Relaxed crystal structures

NbRuBe (Pmma), relaxed in r2SCAN:
{"group": "Pmma", "cell": {"a": 11.357, "b": 3.14, "c": 6.556}, "sites": [["Nb", "2e", 0.25, 0, 0.1504], ["Nb", "4i", 0.0465, 0, 0.7562], ["Ru", "2f", 0.25, 0.5, 0.8056], ["Ru", "4j", 0.1215, 0.5, 0.4231], ["Be", "2e", 0.25, 0, 0.55], ["Be", "4j", 0.0892, 0.5, 0.0526]]}

AcRuSi (P4/nmm), relaxed in r2SCAN:
{"group": "P4/nmm", "origin": 2, "cell": {"a": 4.274, "c": 7.825}, "sites": [["Ac", "2c", 0.25, 0.25, 0.6942], ["Ru", "2a", 0.75, 0.25, 0], ["Si", "2c", 0.25, 0.25, 0.1444]]}

BaThRu2Si2 (Pmma), relaxed in r2SCAN:
{"group": "Pmma", "cell": {"a": 6.005, "b": 5.989, "c": 7.771}, "sites": [["Ba", "2e", 0.25, 0, 0.3434], ["Th", "2f", 0.25, 0.5, 0.7355], ["Ru", "4g", 0, 0.2493, 0], ["Si", "2e", 0.25, 0, 0.848], ["Si", "2f", 0.25, 0.5, 0.1528]]}

BaCaYRu4Si4 (Cmmm), relaxed in r2SCAN:
{"group": "Cmmm", "cell": {"a": 26.095, "b": 5.959, "c": 5.95}, "sites": [["Ba", "4g", 0.1942, 0, 0], ["Ca", "4h", 0.6754, 0, 0.5], ["Y", "2b", 0.5, 0, 0], ["Y", "2d", 0, 0, 0.5], ["Ru", "16r", 0.0897, 0.2501, 0.2495], ["Si", "4g", 0.0481, 0, 0], ["Si", "4h", 0.5482, 0, 0.5], ["Si", "4g", 0.6323, 0, 0], ["Si", "4h", 0.13, 0, 0.5]]}

BaLa3Ru7IrB8 (P-1), relaxed in r2SCAN:
{"group": "P-1", "cell": {"a": 5.67, "b": 6.065, "c": 18.84, "alpha": 95.54, "beta": 90.45, "gamma": 72.22}, "sites": [["Ba", "2i", 0.809, 0.8144, 0.029], ["La", "2i", 0.3076, 0.307, 0.2833], ["La", "2i", 0.8133, 0.8141, 0.531], ["La", "2i", 0.3191, 0.319, 0.7809], ["Ru", "2i", 0.9748, 0.2614, 0.1272], ["Ru", "2i", 0.493, 0.7632, 0.3729], ["Ru", "2i", 0.9959, 0.2716, 0.6218], ["Ru", "2i", 0.5144, 0.77, 0.8672], ["Ir", "2i", 0.635, 0.3663, 0.9393], ["Ru", "2i", 0.1238, 0.8474, 0.192], ["Ru", "2i", 0.6281, 0.3563, 0.4406], ["Ru", "2i", 0.1329, 0.8649, 0.6886], ["B", "2i", 0.3096, 0.9698, 0.116], ["B", "2i", 0.8249, 0.4698, 0.3628], ["B", "2i", 0.3294, 0.9778, 0.6108], ["B", "2i", 0.8382, 0.4833, 0.8595], ["B", "2i", 0.3139, 0.6539, 0.9468], ["B", "2i", 0.787, 0.142, 0.2034], ["B", "2i", 0.295, 0.6475, 0.4506], ["B", "2i", 0.7984, 0.1536, 0.699]]}

BaRuIrB2 (C2/c), relaxed in r2SCAN:
{"group": "C2/c", "cell": {"a": 6.357, "b": 10.58, "c": 5.8, "beta": 124.7}, "sites": [["Ba", "4e", 0, 0.1245, 0.25], ["Ru", "4e", 0, 0.4908, 0.25], ["Ir", "4e", 0, 0.7581, 0.25], ["B", "8f", 0.3272, 0.1219, 0.9134]]}
